Sr3Hg2P4 (C2/m)

This crystal was built from Sr3Zn2P4 (C2/m; itself a constructed crystal) by replacing Zn by Hg.

How was it computed?
The geometry is from PBEsol (VASP, 450 eV cutoff) under symmetry constraints. Values from the machine-learned potential PET-MAD-S 1.6 and r2SCAN (VASP) follow a separate relaxation.

Computing times, on virtual CPUs of a shared AMD EPYC server
Method | k-points | One run
PBEsol (VASP) | 6×4×6 | 3.9 min on 1 CPU
r2SCAN (VASP) | 6×4×6 | 2.3 min on 8 CPUs
PET-MAD-S 1.6 | n/a | under 1 s on 1 CPU
One run is the wall time to compute the 9-atom cell from scratch, at fixed geometry with those k-points, plus any analysis of its bands, orbitals and charges, which differs between methods.

The formation energy's elemental references include orthorhombic P.

What does the calculation predict?
Formation energy (eV/atom): PBEsol gives −0.751, PET-MAD-S 1.6 gives −0.850
Volume per atom (Å³): PBEsol gives 23.99, PET-MAD-S 1.6 gives 24.72, r2SCAN gives 24.88
Bulk modulus (GPa): PBEsol gives 55, PET-MAD-S 1.6 gives 50, r2SCAN gives 54
Shear modulus (GPa): PBEsol gives 31, PET-MAD-S 1.6 gives 28, r2SCAN gives 31
Debye temperature from elasticity (K): PBEsol gives 261, PET-MAD-S 1.6 gives 250, r2SCAN gives 259
Highest TO phonon at Γ (cm⁻¹): PBEsol gives 407, PET-MAD-S 1.6 gives 402, r2SCAN gives 415

It has no band gap in PBEsol.

What is known of its stability?
At 0 K, PBEsol finds no imaginary vibration at the zone centre.

Where are the atoms?
The crystal is monoclinic (C2/m). Its primitive cell in extended XYZ format, in Å:
9
Lattice="0 4.342 0 -2.5962 0 6.2253 7.9563 -2.171 0.0727" pbc="T T T"
P 2.764 0 1.322
P 2.596 2.171 4.976
P -0.839 2.171 2.094
P 6.199 0 4.204
Hg 5.341 0 0.185
Hg 0.019 2.171 6.113
Sr 0 0 0
Sr 0.752 0 3.665
Sr 4.608 2.171 2.633